Relaxed structures from a DFT study of these cases:
- isopropoxodimethylaluminium adsorbed on Cu2O(100) with 5.6 bridging OH per nm² (a model of copper's native oxide)
- the reaction O-H* + AlMe2(OiPr) → O-AlMe2* + iPrOH (AlMe2(OiPr) = isopropoxodimethylaluminium) on Cu2O(100) with 5.6 bridging OH per nm² (a model of copper's native oxide)
- the reaction O-H* + AlMe2(OiPr) → O-AlMe(OiPr)* + CH4 (AlMe2(OiPr) = isopropoxodimethylaluminium) on Cu2O(100) with 5.6 bridging OH per nm² (a model of copper's native oxide)
- the reaction AlMe2(OiPr) → AlMe(OiPr)* + Me* (AlMe2(OiPr) = isopropoxodimethylaluminium) on Cu2O(100) with 5.6 bridging OH per nm² (a model of copper's native oxide)

They can include metastable forms and reference structures, such as a clean host or a free molecule. Learned potentials proposed many of the starting structures, and made any amorphous part.

A slab (AlC2Cu64H21O40), relaxed in r2SCAN+rVV10 with the first 56 atoms held:
128
Lattice="11.9648 0 0 0 11.9648 0 0 0 32.5" pbc="T T F"
H 2.984 0.804 6.008
H 8.967 0.816 6.012
H 5.975 3.802 6.002
H 11.955 3.81 6.005
H 2.991 6.791 6.003
H 8.97 6.787 6
H 5.982 9.79 6.003
H 11.963 9.783 6.015
O 5.976 2.989 6.521
O 11.957 2.994 6.521
O 2.989 5.976 6.522
O 8.971 5.975 6.521
O 5.98 8.975 6.521
O 11.962 8.967 6.53
O 2.984 11.954 6.526
O 8.966 11.963 6.525
Cu 1.565 0.014 7.71
Cu 4.402 0.014 7.711
Cu 7.549 0.019 7.711
Cu 10.384 0.017 7.71
Cu 1.411 3.013 7.706
Cu 4.558 3.011 7.706
Cu 7.394 3.013 7.707
Cu 10.54 3.014 7.707
Cu 1.57 6.001 7.707
Cu 4.406 5.999 7.708
Cu 7.552 5.999 7.706
Cu 10.388 6.001 7.708
Cu 1.416 8.988 7.714
Cu 4.563 8.997 7.707
Cu 7.397 8.995 7.708
Cu 10.542 8.988 7.713
O 5.975 0.001 8.656
O 2.984 2.989 8.651
O 8.967 2.991 8.653
O 5.98 5.982 8.652
O 11.962 5.983 8.652
O 2.992 8.972 8.655
O 8.968 8.971 8.656
O 11.957 11.963 8.655
Cu 2.983 1.487 9.713
Cu 5.978 1.505 9.71
Cu 8.969 1.488 9.714
Cu 11.959 1.503 9.708
Cu 2.985 4.491 9.708
Cu 5.98 4.481 9.716
Cu 8.97 4.493 9.71
Cu 11.96 4.482 9.714
Cu 2.989 7.469 9.715
Cu 5.978 7.486 9.708
Cu 8.969 7.469 9.718
Cu 11.961 7.485 9.71
Cu 2.986 10.476 9.71
Cu 5.977 10.463 9.717
Cu 8.969 10.476 9.71
Cu 11.958 10.46 9.715
O 0.071 2.997 10.793
O 5.906 2.989 10.801
O 2.907 5.968 10.794
O 9.05 5.979 10.799
O 6.107 8.972 10.773
O 11.943 8.974 10.787
O 3.02 11.96 10.788
O 8.826 11.961 10.774
Cu 1.486 0.017 11.801
Cu 10.353 0.047 11.775
Cu 7.435 3.001 11.83
Cu 10.503 3.028 11.811
Cu 4.44 5.931 11.814
Cu 7.522 5.955 11.825
Cu 1.54 8.933 11.765
Cu 4.59 8.91 11.785
Cu 7.384 0.005 11.911
Cu 1.539 2.927 11.915
Cu 4.451 2.893 11.94
Cu 1.447 6.04 11.926
Cu 10.503 6.072 11.943
Cu 7.557 8.966 11.901
Cu 10.492 8.994 11.918
Cu 4.443 11.943 11.951
O 11.884 0.126 12.76
O 8.978 3.017 12.837
O 5.979 5.928 12.825
O 3.074 8.857 12.784
O 5.927 0.011 13.034
O 9.017 8.974 13.016
O 2.984 2.738 13.06
O 0 6.193 13.07
Cu 0.108 10.484 13.644
Cu 2.95 10.511 13.623
Cu 8.99 1.473 13.836
Cu 11.904 1.652 13.788
Cu 5.993 4.399 13.841
Cu 8.957 4.562 13.832
Cu 3.058 7.316 13.799
Cu 5.968 7.481 13.81
Cu 6.035 1.596 13.944
Cu 3.017 4.381 13.89
Cu 0.009 4.555 13.897
Cu 8.912 7.378 13.914
Cu 5.928 10.365 13.906
Cu 9.015 10.573 13.911
Cu 2.713 1.122 13.951
Cu 0.351 7.784 13.963
O 0.644 9.301 14.939
O 8.964 0.07 15.032
O 11.865 3.062 14.983
O 3.006 5.88 14.969
O 5.874 8.888 15.008
O 5.998 3.037 15.093
O 8.854 5.935 15.067
O 2.615 11.611 15.205
H 9.739 0.087 15.611
H 0.647 3.027 15.593
H 6.81 3.073 15.614
H 3.77 5.892 15.558
H 9.644 5.931 15.622
H 6.634 8.882 15.602
H 3.433 11.608 15.722
H 11.74 0.409 16.167
Al 1.372 10.349 16.16
H 3.525 9.014 16.64
C 0.025 11.589 16.896
H 11.061 11.062 17.148
C 2.721 9.439 17.256
H 0.35 0.143 17.803
H 2.277 8.602 17.805
H 3.193 10.084 18.005

A slab (AlC2Cu64H21O40), relaxed in r2SCAN+rVV10 with the first 56 atoms held:
128
Lattice="11.9648 0 0 0 11.9648 0 0 0 32.5" pbc="T T F"
H 2.984 0.804 6.008
H 8.967 0.816 6.012
H 5.975 3.802 6.002
H 11.955 3.81 6.005
H 2.991 6.791 6.003
H 8.97 6.787 6
H -0.001 9.783 6.015
H 5.982 9.79 6.003
O 5.976 2.989 6.521
O 11.957 2.994 6.521
O 2.989 5.976 6.522
O 8.971 5.975 6.521
O 5.98 8.975 6.521
O 11.962 8.967 6.53
O 2.984 11.954 6.526
O 8.966 11.963 6.525
Cu 1.565 0.014 7.71
Cu 4.402 0.014 7.711
Cu 7.549 0.019 7.712
Cu 10.384 0.017 7.71
Cu 1.411 3.013 7.706
Cu 4.558 3.011 7.706
Cu 7.394 3.013 7.707
Cu 10.54 3.014 7.707
Cu 1.57 6.001 7.706
Cu 4.406 5.999 7.708
Cu 7.552 5.999 7.706
Cu 10.388 6.001 7.708
Cu 1.416 8.988 7.714
Cu 4.563 8.997 7.706
Cu 7.397 8.995 7.708
Cu 10.542 8.988 7.713
O 5.975 0.001 8.656
O 2.984 2.988 8.651
O 8.967 2.99 8.653
O 5.98 5.982 8.652
O 11.962 5.983 8.652
O 2.992 8.972 8.655
O 8.968 8.971 8.656
O 11.957 11.963 8.655
Cu 2.983 1.487 9.714
Cu 5.978 1.505 9.71
Cu 8.969 1.488 9.714
Cu 11.958 1.503 9.708
Cu 2.985 4.491 9.708
Cu 5.98 4.481 9.716
Cu 8.97 4.493 9.71
Cu 11.96 4.482 9.714
Cu 2.989 7.469 9.715
Cu 5.978 7.486 9.708
Cu 8.969 7.469 9.718
Cu 11.961 7.485 9.71
Cu 2.986 10.476 9.71
Cu 5.977 10.464 9.717
Cu 8.969 10.476 9.71
Cu 11.958 10.46 9.715
O 0.071 2.997 10.793
O 5.904 2.989 10.801
O 2.907 5.968 10.793
O 9.052 5.979 10.799
O 6.107 8.973 10.773
O 11.94 8.974 10.786
O 3.02 11.959 10.789
O 8.828 11.961 10.774
Cu 1.485 0.017 11.8
Cu 10.355 0.048 11.775
Cu 7.433 3.002 11.829
Cu 10.502 3.03 11.809
Cu 4.44 5.929 11.811
Cu 7.523 5.955 11.823
Cu 1.537 8.934 11.763
Cu 4.588 8.91 11.782
Cu 7.385 0.006 11.91
Cu 1.538 2.925 11.915
Cu 4.449 2.891 11.94
Cu 1.446 6.042 11.926
Cu 10.504 6.075 11.942
Cu 7.556 8.968 11.901
Cu 10.49 8.995 11.919
Cu 4.445 11.944 11.948
O 11.885 0.127 12.762
O 8.977 3.021 12.835
O 5.979 5.927 12.822
O 3.072 8.856 12.781
O 5.929 0.012 13.033
O 9.015 8.977 13.017
O 2.982 2.736 13.061
O 0.001 6.197 13.07
Cu 0.106 10.483 13.645
Cu 2.968 10.509 13.624
Cu 8.992 1.478 13.834
Cu 11.903 1.654 13.789
Cu 5.991 4.399 13.841
Cu 8.957 4.565 13.831
Cu 3.06 7.316 13.798
Cu 5.96 7.48 13.808
Cu 6.031 1.597 13.945
Cu 3.014 4.38 13.89
Cu 0.01 4.559 13.898
Cu 8.913 7.381 13.915
Cu 5.915 10.365 13.904
Cu 9.021 10.576 13.912
Cu 2.716 1.121 13.953
Cu 0.35 7.788 13.965
O 0.647 9.303 14.94
O 8.967 0.074 15.03
O 11.861 3.066 14.982
O 3.008 5.88 14.968
O 5.859 8.887 15.004
O 5.992 3.037 15.094
O 8.857 5.938 15.067
O 2.625 11.608 15.204
H 9.742 0.092 15.609
H 0.639 3.029 15.596
H 6.804 3.071 15.614
H 3.772 5.89 15.556
H 9.648 5.934 15.62
H 6.618 8.881 15.6
H 3.441 11.612 15.726
H 11.738 0.41 16.14
Al 1.374 10.355 16.157
H 3.521 9.021 16.652
C 0.024 11.6 16.88
H 11.063 11.071 17.136
C 2.715 9.445 17.264
H 0.344 0.169 17.781
H 2.268 8.608 17.81
H 3.183 10.09 18.015

A slab (AlC4Cu64H25O41), relaxed in r2SCAN+rVV10 with the first 56 atoms held:
135
Lattice="11.9648 0 0 0 11.9648 0 0 0 32.5" pbc="T T F"
H 2.984 0.804 6.008
H 8.967 0.816 6.012
H 5.975 3.802 6.002
H 11.955 3.81 6.005
H 2.991 6.791 6.003
H 8.97 6.787 6
H -0.001 9.783 6.015
H 5.982 9.79 6.003
O 5.976 2.989 6.521
O 11.957 2.994 6.521
O 2.989 5.976 6.522
O 8.971 5.975 6.521
O 5.98 8.975 6.521
O 11.962 8.967 6.53
O 2.984 11.954 6.526
O 8.966 11.963 6.525
Cu 1.565 0.014 7.71
Cu 4.402 0.014 7.711
Cu 7.549 0.019 7.712
Cu 10.384 0.017 7.71
Cu 1.411 3.013 7.706
Cu 4.558 3.011 7.706
Cu 7.394 3.013 7.707
Cu 10.54 3.014 7.707
Cu 1.57 6.001 7.706
Cu 4.406 5.999 7.708
Cu 7.552 5.999 7.706
Cu 10.388 6.001 7.708
Cu 1.416 8.988 7.714
Cu 4.563 8.997 7.706
Cu 7.397 8.995 7.708
Cu 10.542 8.988 7.713
O 5.975 0.001 8.656
O 2.984 2.988 8.651
O 8.967 2.99 8.653
O 5.98 5.982 8.652
O 11.962 5.983 8.652
O 2.992 8.972 8.655
O 8.968 8.971 8.656
O 11.957 11.963 8.655
Cu 2.983 1.487 9.714
Cu 5.978 1.505 9.71
Cu 8.969 1.488 9.714
Cu 11.958 1.503 9.708
Cu 2.985 4.491 9.708
Cu 5.98 4.481 9.716
Cu 8.97 4.493 9.71
Cu 11.96 4.482 9.714
Cu 2.989 7.469 9.715
Cu 5.978 7.486 9.708
Cu 8.969 7.469 9.718
Cu 11.961 7.485 9.71
Cu 2.986 10.476 9.71
Cu 5.977 10.464 9.718
Cu 8.969 10.476 9.71
Cu 11.958 10.46 9.715
O 0.003 2.989 10.783
O 5.971 2.988 10.796
O 3.003 5.977 10.789
O 8.98 5.98 10.789
O 5.987 8.97 10.792
O 11.945 8.97 10.793
O 2.967 11.961 10.794
O 8.959 11.963 10.787
Cu 7.457 0.004 11.848
Cu 7.475 3.021 11.85
Cu 10.438 0 11.878
Cu 1.491 2.976 11.858
Cu 4.468 2.978 11.851
Cu 10.477 3.009 11.855
Cu 1.512 5.986 11.863
Cu 4.496 5.966 11.863
Cu 7.501 5.962 11.876
Cu 10.473 5.988 11.862
Cu 1.478 8.973 11.861
Cu 4.488 8.966 11.855
Cu 7.473 8.973 11.877
Cu 10.463 8.985 11.884
Cu 1.472 11.952 11.871
Cu 4.456 11.96 11.874
O 2.983 2.968 12.93
O 8.976 3.042 12.906
O 5.999 5.935 12.928
O 0.01 5.994 12.921
O 2.988 8.971 12.914
O 11.936 11.947 12.937
O 5.967 11.96 12.932
O 8.965 8.996 12.951
Cu 8.967 1.436 13.8
Cu 2.952 1.393 13.877
Cu 5.832 1.514 13.943
Cu 0.017 1.559 13.873
Cu 0.046 4.421 13.865
Cu 5.845 4.368 13.872
Cu 2.974 4.556 13.864
Cu 9.04 4.594 13.882
Cu 2.984 7.396 13.861
Cu 9.012 7.424 13.892
Cu 5.931 7.507 13.864
Cu 0.025 7.558 13.881
Cu 0.013 10.381 13.892
Cu 5.92 10.369 13.859
Cu 2.97 10.534 13.879
Cu 8.857 10.569 13.894
O 8.772 0.052 14.998
O 0.039 2.994 15.036
O 5.647 2.964 15.04
O 2.932 5.978 15.048
O 5.808 8.933 15.024
O 9.022 6.006 15.076
O 11.954 8.964 15.076
O 2.899 11.946 15.072
H 0.855 2.985 15.552
H 3.735 5.973 15.583
H 9.845 6.019 15.581
H 6.557 8.942 15.633
H 0.793 8.968 15.61
H 3.69 11.959 15.626
H 6.386 2.926 15.694
Al 7.543 0.568 16.084
O 7.647 2.208 16.594
H 9.898 3.601 16.625
H 5.639 10.919 16.825
H 7.67 4.842 16.91
C 6.588 11.276 17.229
H 7.205 10.39 17.411
H 10.165 2.088 17.483
C 9.676 3.063 17.55
C 8.176 2.912 17.714
C 7.471 4.253 17.81
H 6.393 4.112 17.91
H 6.38 11.738 18.198
H 10.109 3.61 18.391
H 7.965 2.332 18.626
H 7.826 4.816 18.675

A slab (AlC4Cu64H25O41), relaxed in r2SCAN+rVV10 with the first 56 atoms held:
135
Lattice="11.9648 0 0 0 11.9648 0 0 0 32.5" pbc="T T F"
H 2.984 0.804 6.008
H 8.967 0.816 6.012
H 5.975 3.802 6.002
H 11.955 3.81 6.005
H 2.991 6.791 6.003
H 8.97 6.787 6
H -0.001 9.783 6.015
H 5.982 9.79 6.003
O 5.976 2.989 6.521
O 11.957 2.994 6.521
O 2.989 5.976 6.522
O 8.971 5.975 6.521
O 5.98 8.975 6.521
O 11.962 8.967 6.53
O 2.984 11.954 6.526
O 8.966 11.963 6.525
Cu 1.565 0.014 7.71
Cu 4.402 0.014 7.711
Cu 7.549 0.019 7.712
Cu 10.384 0.017 7.71
Cu 1.411 3.013 7.706
Cu 4.558 3.011 7.706
Cu 7.394 3.013 7.707
Cu 10.54 3.014 7.707
Cu 1.57 6.001 7.706
Cu 4.406 5.999 7.708
Cu 7.552 5.999 7.706
Cu 10.388 6.001 7.708
Cu 1.416 8.988 7.714
Cu 4.563 8.997 7.706
Cu 7.397 8.995 7.708
Cu 10.542 8.988 7.713
O 5.975 0.001 8.656
O 2.984 2.988 8.651
O 8.967 2.99 8.653
O 5.98 5.982 8.652
O 11.962 5.983 8.652
O 2.992 8.972 8.655
O 8.968 8.971 8.656
O 11.957 11.963 8.655
Cu 2.983 1.487 9.714
Cu 5.978 1.505 9.71
Cu 8.969 1.488 9.714
Cu 11.958 1.503 9.708
Cu 2.985 4.491 9.708
Cu 5.98 4.481 9.716
Cu 8.97 4.493 9.71
Cu 11.96 4.482 9.714
Cu 2.989 7.469 9.715
Cu 5.978 7.486 9.708
Cu 8.969 7.469 9.718
Cu 11.961 7.485 9.71
Cu 2.986 10.476 9.71
Cu 5.977 10.464 9.718
Cu 8.969 10.476 9.71
Cu 11.958 10.46 9.715
O 3.076 -0.001 10.777
O 8.942 0.002 10.782
O 0.074 2.986 10.782
O 5.835 2.988 10.777
O 2.937 5.975 10.802
O 9.034 5.988 10.8
O 6.045 8.97 10.797
O 11.889 8.962 10.796
Cu 7.389 3.058 11.741
Cu 10.497 3.026 11.773
Cu 7.499 6.007 11.824
Cu 1.453 8.92 11.82
Cu 4.523 8.941 11.83
Cu 1.568 11.906 11.802
Cu 10.498 11.943 11.771
Cu 4.526 0 11.898
Cu 7.472 0.022 11.896
Cu 4.402 2.986 11.925
Cu 1.482 5.885 11.94
Cu 10.523 5.928 11.899
Cu 4.455 5.964 11.852
Cu 7.503 9.089 11.93
Cu 10.422 9.066 11.915
Cu 1.47 2.967 11.975
O 8.931 3.177 12.711
O 2.987 8.919 12.838
O 0.055 11.864 12.81
O 5.987 5.96 12.878
O 0.006 5.738 13.047
O 8.97 9.262 13.044
O 5.992 11.955 12.996
O 2.954 2.993 13.059
Cu 9.005 1.528 13.554
Cu 11.884 1.553 13.648
Cu 8.948 4.679 13.784
Cu 3.037 7.385 13.848
Cu 5.994 7.529 13.836
Cu 0.058 10.315 13.809
Cu 2.959 10.474 13.82
Cu 2.901 1.383 13.926
Cu 6.224 1.565 13.904
Cu 11.637 4.132 13.941
Cu 6.196 4.428 13.881
Cu 0.031 7.381 13.879
Cu 8.994 7.622 13.86
Cu 5.937 10.364 13.905
Cu 3.074 4.579 13.963
Cu 9.256 10.852 13.961
O 9.5 0.411 14.942
O 8.937 6.129 14.939
O 6.382 3.003 15.026
O 0.025 8.873 14.971
O 2.858 11.872 15.029
O 3.074 6.025 15.103
O 5.915 8.921 15.056
O 11.466 2.656 15.21
H 7.248 2.966 15.493
H 9.71 6.123 15.516
H 0.807 8.882 15.536
H 3.905 6.061 15.594
H 6.719 8.925 15.591
H 3.636 11.87 15.6
H 0.281 2.673 15.783
Al 10.092 1.565 16.108
O 8.844 2.756 16.448
H 7.665 5.132 16.828
H 10.291 4.93 16.998
H 0.221 0.957 17.539
H 6.679 3.843 17.54
C 11.104 0.794 17.598
H 10.966 11.673 17.607
C 8.808 3.506 17.662
C 7.596 4.421 17.657
C 10.101 4.287 17.862
H 10.957 3.618 17.975
H 8.706 2.803 18.503
H 10.784 1.164 18.576
H 7.536 4.98 18.593
H 10.047 4.914 18.754

A slab (Cu64H16O40), relaxed in r2SCAN+rVV10 with the first 56 atoms held:
120
Lattice="11.9648 0 0 0 11.9648 0 0 0 32.5" pbc="T T F"
H 2.984 0.804 6.008
H 8.967 0.816 6.012
H 5.975 3.802 6.002
H 11.955 3.81 6.005
H 2.991 6.791 6.003
H 8.97 6.787 6
H -0.001 9.783 6.015
H 5.982 9.79 6.003
O 5.976 2.989 6.521
O 11.957 2.994 6.521
O 2.989 5.976 6.522
O 8.971 5.975 6.521
O 5.98 8.975 6.521
O 11.962 8.967 6.53
O 2.984 11.954 6.526
O 8.966 11.963 6.525
Cu 1.565 0.014 7.71
Cu 4.402 0.014 7.711
Cu 7.549 0.019 7.712
Cu 10.384 0.017 7.71
Cu 1.411 3.013 7.706
Cu 4.558 3.011 7.706
Cu 7.394 3.013 7.707
Cu 10.54 3.014 7.707
Cu 1.57 6.001 7.706
Cu 4.406 5.999 7.708
Cu 7.552 5.999 7.706
Cu 10.388 6.001 7.708
Cu 1.416 8.988 7.714
Cu 4.563 8.997 7.706
Cu 7.397 8.995 7.708
Cu 10.542 8.988 7.713
O 5.975 0.001 8.656
O 2.984 2.988 8.651
O 8.967 2.99 8.653
O 5.98 5.982 8.652
O 11.962 5.983 8.652
O 2.992 8.972 8.655
O 8.968 8.971 8.656
O 11.957 11.963 8.655
Cu 2.983 1.487 9.714
Cu 5.978 1.505 9.71
Cu 8.969 1.488 9.714
Cu 11.958 1.503 9.708
Cu 2.985 4.491 9.708
Cu 5.98 4.481 9.716
Cu 8.97 4.493 9.71
Cu 11.96 4.482 9.714
Cu 2.989 7.469 9.715
Cu 5.978 7.486 9.708
Cu 8.969 7.469 9.718
Cu 11.961 7.485 9.71
Cu 2.986 10.476 9.71
Cu 5.977 10.464 9.718
Cu 8.969 10.476 9.71
Cu 11.958 10.46 9.715
O 8.989 -0.001 10.785
O 0.005 2.986 10.793
O 5.95 2.99 10.789
O 2.913 5.973 10.783
O 9.032 5.978 10.793
O 0.104 8.974 10.789
O 5.893 8.971 10.796
O 2.985 11.964 10.793
Cu 1.311 5.936 11.715
Cu 1.693 8.966 11.742
Cu 4.493 0 11.849
Cu 7.458 3.004 11.84
Cu 10.461 2.982 11.849
Cu 4.448 5.956 11.795
Cu 7.497 5.985 11.811
Cu 7.446 8.984 11.789
Cu 10.522 9.001 11.778
Cu 7.486 11.958 11.841
Cu 1.482 2.99 11.895
Cu 4.46 2.998 11.872
Cu 10.496 6.051 11.924
Cu 4.442 8.89 11.947
Cu 1.512 11.956 11.893
Cu 10.488 11.963 11.851
O 5.963 5.996 12.832
O 8.994 9.001 12.794
O 8.955 3.004 12.907
O 0.007 11.95 12.945
O 5.996 11.96 12.911
O 2.979 3.004 12.968
O 11.959 6.029 13.042
O 2.99 8.842 13.092
Cu 8.908 1.417 13.837
Cu 6.045 1.582 13.843
Cu 5.996 4.44 13.818
Cu 8.964 4.602 13.821
Cu 8.928 7.445 13.769
Cu 6.123 7.548 13.795
Cu 6.049 10.371 13.837
Cu 8.961 10.543 13.804
Cu 3.158 1.424 13.873
Cu 11.823 1.555 13.874
Cu 11.748 4.376 13.853
Cu 3.26 4.568 13.906
Cu 11.692 10.421 13.932
Cu 3.232 10.505 13.872
Cu 1.473 6.247 14.161
Cu 1.469 8.704 14.185
H 3.697 6.766 14.804
O 6.022 3.019 15.004
O 3.099 6.044 15.043
O 8.941 6.047 14.982
O 6.073 8.938 15.008
O 11.767 8.894 15.019
O 8.833 11.947 15.01
O 3.252 11.956 15.025
O 11.652 2.961 15.054
H 4.083 0.021 15.517
H 6.828 3.046 15.535
H 9.781 6.078 15.458
H 6.879 8.945 15.539
H 9.611 0.007 15.581
H 0.453 2.992 15.639
H 11.865 9.13 15.948

A slab (AlC5Cu64H29O41), relaxed in r2SCAN+rVV10 with the first 56 atoms held:
140
Lattice="11.9648 0 0 0 11.9648 0 0 0 32.5" pbc="T T F"
H 2.984 0.804 6.008
H 8.967 0.816 6.012
H 5.975 3.802 6.002
H 11.955 3.81 6.005
H 2.991 6.791 6.003
H 8.97 6.787 6
H -0.001 9.783 6.015
H 5.982 9.79 6.003
O 5.976 2.989 6.521
O 11.957 2.994 6.521
O 2.989 5.976 6.522
O 8.971 5.975 6.521
O 5.98 8.975 6.521
O 11.962 8.967 6.53
O 2.984 11.954 6.526
O 8.966 11.963 6.525
Cu 1.565 0.014 7.71
Cu 4.402 0.014 7.711
Cu 7.549 0.019 7.712
Cu 10.384 0.017 7.71
Cu 1.411 3.013 7.706
Cu 4.558 3.011 7.706
Cu 7.394 3.013 7.707
Cu 10.54 3.014 7.707
Cu 1.57 6.001 7.706
Cu 4.406 5.999 7.708
Cu 7.552 5.999 7.706
Cu 10.388 6.001 7.708
Cu 1.416 8.988 7.714
Cu 4.563 8.997 7.706
Cu 7.397 8.995 7.708
Cu 10.542 8.988 7.713
O 5.975 0.001 8.656
O 2.984 2.988 8.651
O 8.967 2.99 8.653
O 5.98 5.982 8.652
O 11.962 5.983 8.652
O 2.992 8.972 8.655
O 8.968 8.971 8.656
O 11.957 11.963 8.655
Cu 2.983 1.487 9.714
Cu 5.978 1.505 9.71
Cu 8.969 1.488 9.714
Cu 11.958 1.503 9.708
Cu 2.985 4.491 9.708
Cu 5.98 4.481 9.716
Cu 8.97 4.493 9.71
Cu 11.96 4.482 9.714
Cu 2.989 7.469 9.715
Cu 5.978 7.486 9.708
Cu 8.969 7.469 9.718
Cu 11.961 7.485 9.71
Cu 2.986 10.476 9.71
Cu 5.977 10.464 9.718
Cu 8.969 10.476 9.71
Cu 11.958 10.46 9.715
O 0.048 2.989 10.793
O 5.928 2.975 10.801
O 2.878 5.979 10.78
O 9.044 5.98 10.784
O 0.032 8.975 10.801
O 5.947 8.976 10.792
O 3.143 11.962 10.781
O 8.835 11.962 10.789
Cu 1.582 0.013 11.734
Cu 4.486 5.874 11.664
Cu 10.399 0.019 11.752
Cu 7.451 2.934 11.847
Cu 7.488 5.87 11.751
Cu 1.549 8.883 11.836
Cu 10.474 8.996 11.817
Cu 4.438 3.027 11.904
Cu 10.5 2.984 11.851
Cu 1.528 3.078 11.909
Cu 1.384 5.986 11.867
Cu 10.481 5.981 11.93
Cu 4.443 8.835 11.868
Cu 7.459 8.978 11.851
Cu 4.573 11.861 11.936
Cu 7.407 11.853 11.958
O 0.018 0.057 12.677
O 5.957 5.77 12.752
O 8.979 2.962 12.891
O 8.987 8.948 12.888
O 11.936 6.006 13.039
O 2.974 8.679 12.956
O 2.988 3.184 13.051
O 5.977 11.67 13.12
Cu 6.126 7.546 13.382
Cu 3.139 4.913 13.727
Cu 8.963 1.39 13.84
Cu 0.075 1.543 13.759
Cu 3 1.494 13.784
Cu 0.049 4.335 13.844
Cu 5.931 4.255 13.796
Cu 8.672 4.521 13.828
H 3.064 7.359 13.805
Cu 8.699 7.366 13.801
Cu 2.91 10.318 13.782
Cu 9.024 10.521 13.836
Cu 5.905 1.358 13.929
Cu 5.677 10.002 13.903
Cu 11.894 10.627 13.857
O 3.329 6.637 14.463
Cu 11.288 6.616 14.687
O 2.991 11.892 14.774
O 8.256 5.95 14.942
O 0.048 2.891 15.018
O 5.815 2.859 15.006
O 8.954 11.935 15.026
O 5.566 8.475 15.136
H 11.272 8.759 15.243
O 11.807 9.572 15.341
H 2.251 11.898 15.393
H 0.872 2.905 15.519
H 9.766 11.934 15.549
H 6.563 2.885 15.615
H 8.934 5.993 15.634
H 6.381 8.418 15.654
Al 4.245 7.325 15.8
Cu 1.54 9.035 15.765
H 6.086 5.71 16.489
C 10.799 6.937 16.497
O 3.125 8.476 16.57
H 10.043 7.703 16.708
C 5.149 6.044 16.95
H 10.448 5.994 16.942
H 3.942 10.959 17.025
H 4.535 5.149 17.092
H 11.693 7.218 17.067
H 2.283 10.832 17.641
C 3.325 10.544 17.823
H 5.397 6.422 17.946
C 3.435 9.035 17.871
H 4.476 8.762 18.093
H 1.481 8.647 18.671
H 3.634 10.978 18.775
H 2.633 7.322 18.91
C 2.522 8.407 18.904
H 2.75 8.788 19.902
